Relaxed structures from a DFT study of an adlayer of atomic B on Pt(111)

They can include metastable forms and reference structures, such as a clean host or a free molecule. Learned potentials proposed many of the starting structures, and made any amorphous part.

A slab (B21Pt76), relaxed in rev-vdW-DF2 with the first 38 atoms held:
97
Lattice="12.1874 0 0 -6.0937 10.5546 0 0 0 22.5" pbc="T T F"
Pt 0 0 6
Pt 4.811 0.555 6
Pt 9.622 1.111 6
Pt 2.245 1.667 6
Pt 7.056 2.222 6
Pt -0.321 2.777 6
Pt 4.49 3.333 6
Pt 9.301 3.889 6
Pt 1.924 4.444 6
Pt 6.735 5 6
Pt -0.641 5.555 6
Pt 4.169 6.111 6
Pt -3.207 6.666 6
Pt 1.604 7.222 6
Pt 6.414 7.777 6
Pt -0.962 8.333 6
Pt 3.849 8.888 6
Pt -3.528 9.444 6
Pt 1.283 9.999 6
Pt 3.207 0.37 8.283
Pt 8.018 0.926 8.283
Pt 0.641 1.481 8.283
Pt 5.452 2.037 8.283
Pt 10.263 2.592 8.283
Pt 2.886 3.148 8.283
Pt 7.697 3.703 8.283
Pt 0.321 4.259 8.283
Pt 5.132 4.814 8.283
Pt -2.245 5.37 8.283
Pt 2.566 5.925 8.283
Pt 7.377 6.481 8.283
Pt 0 7.036 8.283
Pt 4.811 7.592 8.283
Pt -2.566 8.147 8.283
Pt 2.245 8.703 8.283
Pt -5.132 9.258 8.283
Pt -0.321 9.814 8.283
Pt 4.49 10.369 8.283
Pt 6.452 0.769 10.537
Pt 11.168 1.258 10.502
Pt 3.816 1.847 10.543
Pt -1.342 4.054 10.492
Pt 0.928 5.739 10.506
Pt -4.099 7.988 10.546
Pt 1.655 0.163 10.589
Pt 1.261 2.922 10.615
Pt -1.603 6.889 10.55
Pt 0.628 8.581 10.587
Pt 5.527 9.088 10.574
Pt 6.087 3.576 10.71
Pt 8.352 5.202 10.673
Pt 5.822 6.31 10.659
Pt -1.91 9.661 10.697
Pt 3.511 4.635 10.75
Pt 3.221 7.392 10.772
Pt 2.855 10.227 10.862
Pt 8.6 2.468 10.996
B 2.846 2.852 12.028
B 4.032 8.942 11.957
B 9.83 1.233 12.138
B 6.761 2.166 12.142
B 5.044 5.087 12.113
B 8.919 5.352 12.606
Pt -0.518 2.697 12.705
Pt 0.211 0.065 12.836
Pt 4.993 1.072 12.791
Pt -0.998 5.364 12.789
Pt 1.257 7.149 12.84
Pt 6.592 7.96 12.824
B 3.289 7.416 12.945
Pt 1.842 4.499 13.006
Pt -2.788 7.367 13.081
Pt -0.697 8.959 13.109
Pt 5.434 3.704 13.621
Pt 1.833 9.685 13.758
Pt 9.258 3.729 13.909
Pt 4.657 6.219 13.931
Pt 2.985 2.28 14.044
B -0.697 7.106 14.036
Pt 4.358 8.911 13.967
Pt 7.36 1.725 14.117
Pt 7.431 5.779 14.124
Pt -3.393 9.954 14.109
Pt 9.908 0.947 14.165
B 1.401 0.957 14.308
B 2.67 6.076 14.297
B -4.234 8.064 14.3
B 7.262 3.755 14.511
B 0.275 4.317 14.549
B 0.112 10.491 14.499
B -0.22 1.396 14.572
B 0.952 2.664 14.599
B -1.51 10.38 14.599
B 1.135 5.954 14.768
B -0.709 2.928 15.041
B -0.516 5.787 15.118
B -1.413 4.425 15.206

A slab (B28Pt76), relaxed in rev-vdW-DF2 with the first 38 atoms held:
104
Lattice="12.1874 0 0 -6.0937 10.5546 0 0 0 22.5" pbc="T T F"
Pt 0 0 6
Pt 4.811 0.555 6
Pt 9.622 1.111 6
Pt 2.245 1.667 6
Pt 7.056 2.222 6
Pt -0.321 2.777 6
Pt 4.49 3.333 6
Pt 9.301 3.889 6
Pt 1.924 4.444 6
Pt 6.735 5 6
Pt -0.641 5.555 6
Pt 4.169 6.111 6
Pt -3.207 6.666 6
Pt 1.604 7.222 6
Pt 6.414 7.777 6
Pt -0.962 8.333 6
Pt 3.849 8.888 6
Pt -3.528 9.444 6
Pt 1.283 9.999 6
Pt 3.207 0.37 8.283
Pt 8.018 0.926 8.283
Pt 0.641 1.481 8.283
Pt 5.452 2.037 8.283
Pt 10.263 2.592 8.283
Pt 2.886 3.148 8.283
Pt 7.697 3.703 8.283
Pt 0.321 4.259 8.283
Pt 5.132 4.814 8.283
Pt -2.245 5.37 8.283
Pt 2.566 5.925 8.283
Pt 7.377 6.481 8.283
Pt 0 7.036 8.283
Pt 4.811 7.592 8.283
Pt -2.566 8.147 8.283
Pt 2.245 8.703 8.283
Pt -5.132 9.258 8.283
Pt -0.321 9.814 8.283
Pt 4.49 10.369 8.283
Pt 11.236 1.253 10.524
Pt -1.614 6.825 10.52
Pt 1.629 0.143 10.551
Pt 6.434 0.749 10.608
Pt 3.912 1.869 10.639
Pt 8.653 2.445 10.617
Pt 1.307 2.989 10.589
Pt 3.592 4.661 10.586
Pt 8.286 5.184 10.579
Pt 5.814 6.329 10.612
Pt 3.241 7.377 10.575
Pt -4.094 7.965 10.581
Pt 0.566 8.467 10.602
Pt 5.471 9.049 10.598
Pt -1.296 4.085 10.673
Pt 0.989 5.772 10.654
Pt -1.895 9.659 10.672
Pt 2.854 10.1 10.669
Pt 6.118 3.517 10.829
B 9.267 3.999 12.018
B 0.382 4.378 11.989
B 2.21 8.465 11.972
B 4.467 3.345 12.083
Pt 9.669 1.121 12.717
Pt 2.171 1.585 12.776
Pt -3.116 6.149 12.926
Pt 4.373 6.737 12.917
Pt -0.718 7.494 12.933
Pt 6.714 7.849 12.926
Pt 6.01 10.44 12.89
Pt -0.373 2.692 13.033
Pt 4.677 0.627 13.103
Pt 0.909 9.798 13.07
Pt 7.207 2.048 13.211
Pt 2.841 4.303 13.204
Pt 6.6 5.033 13.209
Pt -3.172 9.12 13.159
Pt 1.818 7.28 13.773
Pt 0.38 5.134 13.968
B -4.444 10.416 14.047
B 8.28 0.358 14.149
Pt 9.337 3.646 14.098
Pt 3.769 9.311 14.114
B -0.844 9.473 14.141
B 1.42 3.186 14.207
Pt 4.963 3.01 14.275
B 3.337 5.786 14.55
B 3.537 1.606 14.637
B -1.78 6.511 14.613
B -3.317 7.52 14.639
B 7.376 6.871 14.714
B -1.793 8.264 14.683
B 1.896 1.563 14.999
B 3.487 7.544 14.984
B 11.178 0.109 15.15
B 9.651 0.664 15.109
B 4.88 4.898 15.126
B -1.474 4.974 15.112
B 0.548 0.511 15.167
B 8.534 1.855 15.175
B 0.329 2.254 15.221
B -0.719 3.529 15.217
B 7.501 3.066 15.258
B 4.655 6.511 15.337
B 6.456 4.263 15.395
B 6.222 5.924 15.424

A slab (B28Pt76), relaxed in rev-vdW-DF2 with the first 38 atoms held:
104
Lattice="12.1874 0 0 -6.0937 10.5546 0 0 0 22.5" pbc="T T F"
Pt 0 0 6
Pt 4.811 0.555 6
Pt 9.622 1.111 6
Pt 2.245 1.667 6
Pt 7.056 2.222 6
Pt -0.321 2.777 6
Pt 4.49 3.333 6
Pt 9.301 3.889 6
Pt 1.924 4.444 6
Pt 6.735 5 6
Pt -0.641 5.555 6
Pt 4.169 6.111 6
Pt -3.207 6.666 6
Pt 1.604 7.222 6
Pt 6.414 7.777 6
Pt -0.962 8.333 6
Pt 3.849 8.888 6
Pt -3.528 9.444 6
Pt 1.283 9.999 6
Pt 3.207 0.37 8.283
Pt 8.018 0.926 8.283
Pt 0.641 1.481 8.283
Pt 5.452 2.037 8.283
Pt 10.263 2.592 8.283
Pt 2.886 3.148 8.283
Pt 7.697 3.703 8.283
Pt 0.321 4.259 8.283
Pt 5.132 4.814 8.283
Pt -2.245 5.37 8.283
Pt 2.566 5.925 8.283
Pt 7.377 6.481 8.283
Pt 0 7.036 8.283
Pt 4.811 7.592 8.283
Pt -2.566 8.147 8.283
Pt 2.245 8.703 8.283
Pt -5.132 9.258 8.283
Pt -0.321 9.814 8.283
Pt 4.49 10.369 8.283
Pt 6.059 3.549 10.517
Pt 1.625 0.194 10.637
Pt 6.382 0.687 10.553
Pt 11.169 1.291 10.557
Pt 3.885 1.792 10.561
Pt 1.289 2.941 10.607
Pt -1.317 4.055 10.606
Pt 8.339 5.229 10.603
Pt 1.021 5.755 10.623
Pt 5.786 6.329 10.553
Pt -1.583 6.869 10.56
Pt 3.225 7.415 10.56
Pt -4.143 7.997 10.607
Pt 5.446 9.09 10.577
Pt -1.933 9.632 10.646
Pt 2.849 10.21 10.59
Pt 8.588 2.387 10.711
Pt 3.538 4.594 10.706
Pt 0.645 8.498 10.651
B 9.247 3.917 11.931
B 4.528 3.19 12
B 0.939 4.308 12.121
Pt 11.984 0.013 12.841
Pt 6.47 2.205 12.802
Pt 4.233 6.134 12.845
Pt 2.603 1.881 12.862
Pt -0.43 2.751 12.95
Pt 6.746 4.995 12.881
Pt -0.599 5.575 12.941
Pt 6.404 7.849 12.941
Pt -0.987 8.281 12.931
Pt 3.756 8.909 12.91
Pt 1.066 9.988 12.909
Pt -3.263 6.644 12.967
Pt 1.627 7.213 13.13
Pt 9.351 1.257 13.199
Pt -3.625 9.628 13.167
B 1.421 0.568 14.035
Pt 9.345 4.029 13.981
Pt 4.377 3.548 14.139
Pt 1.766 4.397 14.055
Pt 4.607 0.414 14.409
B 7.949 2.323 14.499
B 2.792 6.148 14.524
B -2.153 8.992 14.547
B -2.003 7.289 14.648
B 10.851 0.391 14.742
B 6.522 1.335 14.72
B 7.276 3.856 14.731
B -3.625 8.04 14.659
B 7.997 0.531 14.789
B 0.026 1.319 14.764
B 2.843 8.153 14.763
B 3.372 10.081 14.752
B -1.54 5.752 14.911
B 7.055 7.456 14.893
B 3.252 1.939 14.988
B -0.776 4.318 14.986
B 6.034 4.888 14.973
B 4.416 5.483 15.001
B 1.59 1.979 15.093
B 0.264 3.08 15.054
B 0.406 10.227 15.066
B 5.673 6.633 15.196
B 4.05 7.083 15.2
B 1.808 9.403 15.196

A slab (B28Pt76), relaxed in rev-vdW-DF2 with the first 38 atoms held:
104
Lattice="12.1874 0 0 -6.0937 10.5546 0 0 0 22.5" pbc="T T F"
Pt 0 0 6
Pt 4.811 0.555 6
Pt 9.622 1.111 6
Pt 2.245 1.667 6
Pt 7.056 2.222 6
Pt -0.321 2.777 6
Pt 4.49 3.333 6
Pt 9.301 3.889 6
Pt 1.924 4.444 6
Pt 6.735 5 6
Pt -0.641 5.555 6
Pt 4.169 6.111 6
Pt -3.207 6.666 6
Pt 1.604 7.222 6
Pt 6.414 7.777 6
Pt -0.962 8.333 6
Pt 3.849 8.888 6
Pt -3.528 9.444 6
Pt 1.283 9.999 6
Pt 3.207 0.37 8.283
Pt 8.018 0.926 8.283
Pt 0.641 1.481 8.283
Pt 5.452 2.037 8.283
Pt 10.263 2.592 8.283
Pt 2.886 3.148 8.283
Pt 7.697 3.703 8.283
Pt 0.321 4.259 8.283
Pt 5.132 4.814 8.283
Pt -2.245 5.37 8.283
Pt 2.566 5.925 8.283
Pt 7.377 6.481 8.283
Pt 0 7.036 8.283
Pt 4.811 7.592 8.283
Pt -2.566 8.147 8.283
Pt 2.245 8.703 8.283
Pt -5.132 9.258 8.283
Pt -0.321 9.814 8.283
Pt 4.49 10.369 8.283
Pt 3.929 1.791 10.547
Pt 1.625 0.197 10.639
Pt 6.437 0.743 10.633
Pt 11.195 1.293 10.568
Pt 8.647 2.405 10.624
Pt 1.31 2.943 10.551
Pt -1.284 4.019 10.598
Pt 3.56 4.591 10.595
Pt 8.331 5.175 10.616
Pt 1.041 5.767 10.599
Pt 5.766 6.312 10.564
Pt -1.582 6.878 10.578
Pt 3.24 7.448 10.585
Pt -4.186 8.011 10.577
Pt 0.655 8.565 10.588
Pt 5.433 9.078 10.582
Pt -1.923 9.653 10.629
Pt 2.92 10.2 10.635
Pt 6.117 3.503 10.665
B 4.465 3.257 11.951
B -2.256 5.241 11.957
B 1.082 4.327 12.091
Pt 2.584 1.966 12.807
Pt 4.04 5.989 12.838
Pt 6.759 5.174 12.904
Pt 1.689 7.335 12.901
Pt 6.258 7.888 12.917
Pt -0.881 8.45 12.902
Pt 1.268 10.091 12.894
Pt 5.818 10.545 12.862
Pt -0.212 2.795 12.977
Pt -0.405 5.692 12.999
Pt -3.276 6.903 12.965
Pt 9.53 1.343 13.06
Pt 6.96 2.352 13.07
Pt -3.676 9.73 13.137
Pt 9.66 4.311 13.937
B 1.34 0.702 13.979
Pt 4.637 3.505 14.026
Pt 3.928 8.831 13.978
Pt 1.918 4.419 14.093
Pt 4.739 0.579 14.184
B 6.713 0.812 14.529
B 7.629 3.987 14.516
B -2.038 9.244 14.482
B 8.58 2.573 14.59
B -1.829 7.505 14.62
B 11.054 0.667 14.791
B 6.1 6.513 14.827
B 4.375 6.977 14.789
B 7.41 7.457 14.754
B -3.416 8.297 14.754
B 1.826 8.594 14.85
B 3.443 1.96 14.899
B 2.538 7.185 14.904
B 9.594 0.044 15.045
B 0.217 1.572 14.977
B 1.796 2.169 15.014
B 6.298 4.703 15.037
B -1.308 6.006 15.012
B 0.393 3.283 15.114
B -0.612 4.563 15.145
B 3.24 5.706 15.095
B 1.766 10.172 15.081
B 8.318 1.145 15.301
B 4.858 5.418 15.271

A slab (B28Pt76), relaxed in rev-vdW-DF2 with the first 38 atoms held:
104
Lattice="12.1874 0 0 -6.0937 10.5546 0 0 0 22.5" pbc="T T F"
Pt 0 0 6
Pt 4.811 0.555 6
Pt 9.622 1.111 6
Pt 2.245 1.667 6
Pt 7.056 2.222 6
Pt -0.321 2.777 6
Pt 4.49 3.333 6
Pt 9.301 3.889 6
Pt 1.924 4.444 6
Pt 6.735 5 6
Pt -0.641 5.555 6
Pt 4.169 6.111 6
Pt -3.207 6.666 6
Pt 1.604 7.222 6
Pt 6.414 7.777 6
Pt -0.962 8.333 6
Pt 3.849 8.888 6
Pt -3.528 9.444 6
Pt 1.283 9.999 6
Pt 3.207 0.37 8.283
Pt 8.018 0.926 8.283
Pt 0.641 1.481 8.283
Pt 5.452 2.037 8.283
Pt 10.263 2.592 8.283
Pt 2.886 3.148 8.283
Pt 7.697 3.703 8.283
Pt 0.321 4.259 8.283
Pt 5.132 4.814 8.283
Pt -2.245 5.37 8.283
Pt 2.566 5.925 8.283
Pt 7.377 6.481 8.283
Pt 0 7.036 8.283
Pt 4.811 7.592 8.283
Pt -2.566 8.147 8.283
Pt 2.245 8.703 8.283
Pt -5.132 9.258 8.283
Pt -0.321 9.814 8.283
Pt 4.49 10.369 8.283
Pt -1.586 6.869 10.507
Pt -4.141 7.988 10.503
Pt 5.423 9.073 10.542
Pt 1.61 0.197 10.63
Pt 11.198 1.264 10.572
Pt 3.899 1.811 10.604
Pt 8.607 2.374 10.598
Pt 1.265 2.954 10.574
Pt -1.312 3.98 10.562
Pt 8.296 5.135 10.624
Pt 0.986 5.738 10.571
Pt 5.761 6.248 10.57
Pt 3.254 7.436 10.593
Pt 0.653 8.518 10.579
Pt -1.917 9.649 10.634
Pt 2.899 10.184 10.603
Pt 6.417 0.707 10.704
Pt 3.537 4.599 10.68
Pt 6.079 3.486 10.762
B 1.89 4.432 11.959
B -2.525 4.647 12.085
B 4.949 2.475 12.233
Pt 6.502 7.791 12.701
Pt 2.424 1.978 12.835
Pt -0.67 5.547 12.81
Pt -3.2 6.675 12.85
Pt 9.388 1.267 12.945
Pt 4.261 6.026 12.883
Pt 1.675 7.121 12.851
Pt -0.869 8.347 12.895
Pt 1.423 9.809 12.894
Pt 5.672 10.422 12.873
Pt -0.34 2.68 12.965
Pt -3.693 9.586 13.048
Pt 6.829 4.943 13.132
Pt 6.756 1.947 13.266
B 1.284 0.506 13.87
Pt 1.543 4.533 14.048
Pt 4.534 0.405 14.128
Pt 9.567 4.058 14.07
Pt 4.448 3.344 14.184
B -2.151 9.02 14.446
Pt 4.655 8.453 14.489
B 6.504 0.179 14.578
B -1.883 7.312 14.552
B -3.543 8.029 14.601
B -0.057 1.248 14.748
B 8.596 2.228 14.714
B 7.561 3.521 14.718
B 2.467 6.665 14.728
B 7.215 7.256 14.67
B 10.762 0.274 14.824
B 2.354 8.35 14.797
B 3.208 1.766 14.924
B 3.298 5.162 14.95
B -1.334 5.805 14.915
B 5.989 6.206 14.876
B 1.546 1.807 15.05
B 9.061 0.742 15.141
B 0.289 3 15.052
B -0.594 4.372 15.099
B 4.23 6.532 15.094
B 1.748 9.944 15.123
B 6.25 4.298 15.18
B 3.373 9.757 15.273
B 4.891 5.063 15.53

A slab (B30Pt76), relaxed in rev-vdW-DF2 with the first 38 atoms held:
106
Lattice="12.1874 0 0 -6.0937 10.5546 0 0 0 22.5" pbc="T T F"
Pt 0 0 6
Pt 4.811 0.555 6
Pt 9.622 1.111 6
Pt 2.245 1.667 6
Pt 7.056 2.222 6
Pt -0.321 2.777 6
Pt 4.49 3.333 6
Pt 9.301 3.889 6
Pt 1.924 4.444 6
Pt 6.735 5 6
Pt -0.641 5.555 6
Pt 4.169 6.111 6
Pt -3.207 6.666 6
Pt 1.604 7.222 6
Pt 6.414 7.777 6
Pt -0.962 8.333 6
Pt 3.849 8.888 6
Pt -3.528 9.444 6
Pt 1.283 9.999 6
Pt 3.207 0.37 8.283
Pt 8.018 0.926 8.283
Pt 0.641 1.481 8.283
Pt 5.452 2.037 8.283
Pt 10.263 2.592 8.283
Pt 2.886 3.148 8.283
Pt 7.697 3.703 8.283
Pt 0.321 4.259 8.283
Pt 5.132 4.814 8.283
Pt -2.245 5.37 8.283
Pt 2.566 5.925 8.283
Pt 7.377 6.481 8.283
Pt 0 7.036 8.283
Pt 4.811 7.592 8.283
Pt -2.566 8.147 8.283
Pt 2.245 8.703 8.283
Pt -5.132 9.258 8.283
Pt -0.321 9.814 8.283
Pt 4.49 10.369 8.283
Pt 8.704 2.4 10.531
Pt 6.024 3.505 10.547
Pt -1.241 4.024 10.55
Pt 3.219 7.439 10.508
Pt 2.922 10.177 10.528
Pt 1.595 0.209 10.577
Pt 6.351 0.75 10.573
Pt 11.283 1.248 10.617
Pt 1.331 2.907 10.613
Pt 3.527 4.553 10.552
Pt 8.269 5.191 10.608
Pt 0.97 5.734 10.578
Pt 5.772 6.344 10.558
Pt -1.573 6.955 10.552
Pt -4.199 8 10.622
Pt 0.633 8.549 10.568
Pt -1.939 9.702 10.587
Pt 5.481 9.075 10.731
Pt 3.832 1.838 10.938
B -2.197 5.415 11.777
Pt 7.1 2.248 12.68
Pt 4.098 6.108 12.698
Pt 9.685 1.007 12.838
Pt 1.967 4.451 12.843
Pt -3.601 9.638 12.776
Pt 1.413 9.969 12.834
Pt -0.271 2.81 12.913
Pt 6.517 4.969 12.884
Pt 1.621 7.208 12.862
Pt -0.9 8.404 13.008
Pt 4.01 8.822 13.049
Pt -0.563 5.593 13.091
Pt -3.211 6.878 13.07
Pt 9.069 4.034 13.171
Pt 6.467 7.793 13.406
Pt 2.525 1.832 13.549
Pt 5.171 0.575 13.591
B 10.233 2.494 14.048
Pt 0.132 0.221 14.053
Pt 4.811 3.204 14.093
B 3.312 0.163 14.444
B 4.3 10.424 14.48
B 4.97 5.211 14.55
B -4.796 9.237 14.642
B 6.404 1.977 14.651
B 0.773 2.084 14.694
B 6.83 6.054 14.735
B 2.61 7.71 14.654
B 8.594 0.162 14.846
B 1.908 3.611 14.844
B 8.425 5.595 14.783
B -2.162 7.832 14.833
B 0.001 9.32 14.831
B 3.257 4.591 14.875
B 3.66 6.289 14.89
B 1.614 9.138 14.899
B -1.886 6.225 15.034
B -1.602 9.532 14.979
B -0.788 4.926 15.117
B 5.384 6.804 15.127
B -3.219 9.161 15.096
B 8.004 1.751 15.165
B 0.252 3.59 15.343
B 3.284 9.249 15.283
B 9.185 2.954 15.367
B -2.521 4.63 15.364
B 4.189 7.893 15.388
B -1.382 3.326 15.495

A slab (B30Pt76), relaxed in rev-vdW-DF2 with the first 38 atoms held:
106
Lattice="12.1874 0 0 -6.0937 10.5546 0 0 0 22.5" pbc="T T F"
Pt 0 0 6
Pt 4.811 0.555 6
Pt 9.622 1.111 6
Pt 2.245 1.667 6
Pt 7.056 2.222 6
Pt -0.321 2.777 6
Pt 4.49 3.333 6
Pt 9.301 3.889 6
Pt 1.924 4.444 6
Pt 6.735 5 6
Pt -0.641 5.555 6
Pt 4.169 6.111 6
Pt -3.207 6.666 6
Pt 1.604 7.222 6
Pt 6.414 7.777 6
Pt -0.962 8.333 6
Pt 3.849 8.888 6
Pt -3.528 9.444 6
Pt 1.283 9.999 6
Pt 3.207 0.37 8.283
Pt 8.018 0.926 8.283
Pt 0.641 1.481 8.283
Pt 5.452 2.037 8.283
Pt 10.263 2.592 8.283
Pt 2.886 3.148 8.283
Pt 7.697 3.703 8.283
Pt 0.321 4.259 8.283
Pt 5.132 4.814 8.283
Pt -2.245 5.37 8.283
Pt 2.566 5.925 8.283
Pt 7.377 6.481 8.283
Pt 0 7.036 8.283
Pt 4.811 7.592 8.283
Pt -2.566 8.147 8.283
Pt 2.245 8.703 8.283
Pt -5.132 9.258 8.283
Pt -0.321 9.814 8.283
Pt 4.49 10.369 8.283
Pt 8.683 2.385 10.523
Pt -1.224 3.991 10.527
Pt -1.562 6.959 10.539
Pt 3.209 7.413 10.536
Pt -4.211 8.005 10.53
Pt 2.923 10.169 10.538
Pt 1.595 0.212 10.567
Pt 6.363 0.758 10.569
Pt 11.272 1.231 10.63
Pt 1.318 2.894 10.641
Pt 6.012 3.528 10.6
Pt 3.49 4.561 10.598
Pt 8.249 5.175 10.561
Pt 0.962 5.729 10.608
Pt 5.75 6.327 10.581
Pt 0.638 8.541 10.576
Pt -1.923 9.704 10.617
Pt 5.484 9.067 10.711
Pt 3.843 1.847 10.806
B -2.188 5.394 11.7
Pt 7.117 2.227 12.717
Pt -3.716 9.531 12.744
Pt 4.105 6.042 12.767
Pt 1.394 9.951 12.827
Pt 9.669 1.033 12.87
Pt -0.397 2.734 12.934
Pt 1.858 4.432 12.916
Pt -3.331 6.817 12.89
Pt 1.609 7.178 12.928
Pt 3.914 8.844 12.946
Pt 9.195 3.898 13.006
Pt 6.66 5.007 12.988
Pt -0.96 8.334 13.031
Pt -0.653 5.63 13.13
Pt 2.644 1.742 13.341
Pt 6.345 7.837 13.407
Pt 5.175 0.528 13.545
Pt 4.843 3.23 14.038
Pt 0.098 0.221 14.102
B 3.332 0.032 14.315
B 0.95 2.062 14.497
B 5.118 5.201 14.558
B 2.717 7.736 14.64
B 6.306 1.93 14.658
B -1.64 3.223 14.658
B 0.407 3.764 14.689
B -2.343 7.651 14.738
B -4.829 9.247 14.655
B 8.629 0.207 14.826
B 2.16 3.385 14.766
B 7.01 6.231 14.777
B 0.038 9.311 14.803
B 3.328 4.573 14.929
B -3.508 6.112 14.937
B 1.671 9.151 14.872
B -1.594 9.364 14.926
B 10.438 0.178 14.961
B 9.66 1.657 15.009
B 3.754 6.241 14.975
B 7.894 1.797 15.126
B -3.243 9.083 15.061
B 3.417 9.267 15.148
B 8.895 3.14 15.238
B -2.594 4.612 15.223
B -0.834 4.747 15.194
B -1.777 6.107 15.162
B 5.467 6.771 15.209
B 4.264 7.864 15.373

A slab (B30Pt76), relaxed in rev-vdW-DF2 with the first 38 atoms held:
106
Lattice="12.1874 0 0 -6.0937 10.5546 0 0 0 22.5" pbc="T T F"
Pt 0 0 6
Pt 4.811 0.555 6
Pt 9.622 1.111 6
Pt 2.245 1.667 6
Pt 7.056 2.222 6
Pt -0.321 2.777 6
Pt 4.49 3.333 6
Pt 9.301 3.889 6
Pt 1.924 4.444 6
Pt 6.735 5 6
Pt -0.641 5.555 6
Pt 4.169 6.111 6
Pt -3.207 6.666 6
Pt 1.604 7.222 6
Pt 6.414 7.777 6
Pt -0.962 8.333 6
Pt 3.849 8.888 6
Pt -3.528 9.444 6
Pt 1.283 9.999 6
Pt 3.207 0.37 8.283
Pt 8.018 0.926 8.283
Pt 0.641 1.481 8.283
Pt 5.452 2.037 8.283
Pt 10.263 2.592 8.283
Pt 2.886 3.148 8.283
Pt 7.697 3.703 8.283
Pt 0.321 4.259 8.283
Pt 5.132 4.814 8.283
Pt -2.245 5.37 8.283
Pt 2.566 5.925 8.283
Pt 7.377 6.481 8.283
Pt 0 7.036 8.283
Pt 4.811 7.592 8.283
Pt -2.566 8.147 8.283
Pt 2.245 8.703 8.283
Pt -5.132 9.258 8.283
Pt -0.321 9.814 8.283
Pt 4.49 10.369 8.283
Pt 8.202 5.168 10.542
Pt -1.576 6.947 10.464
Pt 1.572 0.205 10.592
Pt 6.397 0.721 10.586
Pt 8.671 2.349 10.578
Pt 1.281 2.893 10.624
Pt 5.977 3.539 10.551
Pt -1.265 3.983 10.556
Pt 3.504 4.613 10.622
Pt 0.987 5.702 10.565
Pt 5.707 6.347 10.598
Pt 3.229 7.449 10.609
Pt -4.219 7.947 10.557
Pt 0.71 8.561 10.587
Pt 5.482 9.091 10.609
Pt -1.964 9.701 10.603
Pt 11.211 1.231 10.656
Pt 3.828 1.853 10.709
Pt 2.903 10.17 10.659
B -2.288 5.47 11.67
Pt 6.973 2.349 12.668
Pt -0.931 8.284 12.698
Pt -4.228 9.35 12.802
Pt 1.935 4.351 12.877
Pt 6.581 5.14 12.886
Pt -0.606 5.485 12.936
Pt 4.104 6.124 12.916
Pt 1.605 7.097 12.869
Pt -0.57 2.572 12.996
Pt 9.033 4.019 12.998
Pt 4.3 8.957 12.986
Pt 5.142 0.4 13.109
Pt 9.198 0.836 13.129
Pt 2.307 1.577 13.114
Pt -3.248 6.848 13.07
B -2.828 10.471 13.913
Pt 4.62 2.808 14.108
Pt 1.209 9.5 14.098
B 9.94 2.542 14.167
Pt 6.415 7.654 14.297
Pt 0.042 0.228 14.387
B 6.328 1.751 14.523
B 0.417 3.855 14.488
B 5.074 4.76 14.509
B 0.799 2.104 14.587
B -1.595 9.475 14.574
B 2.115 3.193 14.686
B 4.262 7.491 14.712
B 4.21 10.304 14.677
B -2.096 7.718 14.8
B 3.118 8.905 14.827
B -2.289 5.868 14.874
B 1.045 7.446 14.925
B -0.417 8.332 14.883
B -3.221 9.013 14.912
B 3.312 4.274 14.953
B 6.872 5.559 14.985
B -0.69 4.994 15.134
B -0.675 6.669 15.137
B -4.828 9.328 15.064
B 8.68 0.093 15.169
B 7.924 1.625 15.189
B -2.221 4.177 15.221
B 8.399 4.86 15.172
B 3.763 5.866 15.225
B 2.625 7.143 15.168
B 8.729 3.123 15.286
B 5.41 6.219 15.419
